Relaxed crystal structures

K2TeCl4 (I4/mmm), relaxed in r2SCAN+rVV10:
{"group": "I4/mmm", "cell": {"a": 7.247, "c": 7.954}, "sites": [["K", "4d", 0, 0.5, 0.25], ["Te", "2a", 0, 0, 0], ["Cl", "8h", 0.2542, 0.2542, 0]]}
